Relaxed structures: Fm-3m Ir(110) on P63/mmc Cd(10-10)

6 cells of Ir(110) on 4 of Cd(10-10), with [1-10] along [0001]; the film is strained by +3.7% and +2.4% in the plane and −1.2% along its normal. The learned potential PET-MAD placed the film on the substrate, for up to three pairs of terminations. DFT then relaxed up to 6 Å on each side of the interface, with the rest of the substrate held and the rest of the film rigid, and the same atoms of each slab alone.

The interface (Cd40Ir54), relaxed in r2SCAN+rVV10:
94
Lattice="0 5.5486 0 -11.9236 0 0 0 0 38.4" pbc="T T F"
Cd -11.915 4.15 7.55
Cd -8.934 4.15 7.55
Cd -5.953 4.15 7.55
Cd -2.972 4.15 7.55
Cd -10.43 1.382 8.021
Cd -7.449 1.382 8.021
Cd -4.468 1.382 8.021
Cd -1.487 1.382 8.021
Cd -10.433 4.161 10.182
Cd -7.452 4.161 10.182
Cd -4.471 4.161 10.182
Cd -1.49 4.161 10.182
Cd -8.944 1.391 10.836
Cd -5.963 1.391 10.836
Cd -2.982 1.391 10.836
Cd -0.001 1.391 10.836
Cd -8.943 4.162 12.71
Cd -5.962 4.162 12.71
Cd -2.981 4.162 12.71
Cd 0 4.162 12.71
Cd -10.433 1.387 13.571
Cd -7.452 1.387 13.571
Cd -4.471 1.387 13.571
Cd -1.49 1.387 13.571
Cd -4.519 3.927 15.396
Cd -1.515 3.92 15.419
Cd -7.453 4.132 15.434
Cd -10.463 4.251 15.375
Cd -2.97 0.823 16.034
Cd -11.824 1.405 16.02
Cd -6.039 1.055 16.076
Cd -8.929 1.704 16.209
Cd -9.136 4.832 17.938
Cd -4.374 2.397 17.978
Cd -0.061 4.887 18.036
Cd -1.615 2.241 18.162
Cd -7.074 2.19 18.698
Cd -6.401 4.971 18.667
Cd -10.615 2.146 18.802
Cd -2.903 5.01 18.813
Ir -8.735 0.767 20.363
Ir -0.769 0.797 20.366
Ir -4.767 0.863 20.374
Ir -8.734 3.606 20.365
Ir -4.763 3.592 20.381
Ir -0.771 3.599 20.367
Ir -10.714 2.196 21.643
Ir -6.753 2.203 21.644
Ir -2.761 2.202 21.615
Ir -10.719 4.97 21.622
Ir -6.741 4.98 21.644
Ir -2.774 4.983 21.649
Ir -8.733 0.818 22.975
Ir -4.757 0.818 22.98
Ir -0.782 0.819 22.977
Ir -8.731 3.589 22.98
Ir -4.755 3.59 22.985
Ir -0.784 3.59 22.977
Ir -10.719 2.204 24.312
Ir -6.746 2.204 24.312
Ir -2.767 2.204 24.302
Ir -10.72 4.978 24.304
Ir -6.743 4.977 24.312
Ir -2.77 4.977 24.314
Ir -8.732 0.816 25.65
Ir -4.758 0.816 25.65
Ir -0.783 0.816 25.65
Ir -8.732 3.59 25.65
Ir -4.758 3.59 25.65
Ir -0.783 3.59 25.65
Ir -10.719 2.204 26.963
Ir -6.744 2.204 26.963
Ir -2.77 2.204 26.963
Ir -10.719 4.978 26.963
Ir -6.744 4.978 26.963
Ir -2.77 4.978 26.963
Ir -8.729 0.816 28.316
Ir -4.754 0.816 28.316
Ir -0.78 0.816 28.316
Ir -8.729 3.59 28.316
Ir -4.754 3.59 28.316
Ir -0.78 3.59 28.316
Ir -10.715 2.203 29.729
Ir -6.741 2.203 29.729
Ir -2.766 2.203 29.729
Ir -10.715 4.978 29.729
Ir -6.741 4.978 29.729
Ir -2.766 4.978 29.729
Ir -8.728 0.819 30.857
Ir -4.753 0.819 30.857
Ir -0.779 0.819 30.857
Ir -8.728 3.594 30.857
Ir -4.753 3.594 30.857
Ir -0.779 3.594 30.857

The strained slab of Fm-3m Ir(110) alone (Ir54), relaxed in r2SCAN+rVV10:
54
Lattice="0 5.5486 0 -11.9236 0 0 0 0 24" pbc="T T F"
Ir -8.738 0.814 6.814
Ir -4.763 0.813 6.814
Ir -0.79 0.813 6.814
Ir -8.738 3.587 6.814
Ir -4.764 3.588 6.814
Ir -0.789 3.588 6.814
Ir -10.726 2.202 7.942
Ir -6.751 2.202 7.942
Ir -2.777 2.202 7.942
Ir -10.726 4.976 7.942
Ir -6.751 4.976 7.941
Ir -2.777 4.976 7.941
Ir -8.739 0.814 9.352
Ir -4.764 0.815 9.352
Ir -0.79 0.814 9.352
Ir -8.739 3.589 9.352
Ir -4.765 3.589 9.352
Ir -0.79 3.589 9.352
Ir -10.726 2.201 10.672
Ir -6.751 2.201 10.672
Ir -2.777 2.201 10.672
Ir -10.726 4.975 10.672
Ir -6.752 4.975 10.672
Ir -2.777 4.975 10.672
Ir -8.74 0.814 12.004
Ir -4.765 0.814 12.004
Ir -0.791 0.814 12.004
Ir -8.74 3.588 12.004
Ir -4.765 3.588 12.004
Ir -0.791 3.588 12.004
Ir -10.726 2.201 13.318
Ir -6.752 2.201 13.318
Ir -2.777 2.201 13.318
Ir -10.726 4.976 13.318
Ir -6.752 4.976 13.318
Ir -2.777 4.976 13.318
Ir -8.736 0.814 14.67
Ir -4.762 0.814 14.67
Ir -0.788 0.814 14.67
Ir -8.736 3.588 14.67
Ir -4.762 3.588 14.67
Ir -0.788 3.588 14.67
Ir -10.723 2.201 16.083
Ir -6.748 2.201 16.083
Ir -2.774 2.201 16.083
Ir -10.723 4.976 16.083
Ir -6.748 4.976 16.083
Ir -2.774 4.976 16.083
Ir -8.735 0.817 17.211
Ir -4.761 0.817 17.211
Ir -0.786 0.817 17.211
Ir -8.735 3.592 17.211
Ir -4.761 3.592 17.211
Ir -0.786 3.592 17.211
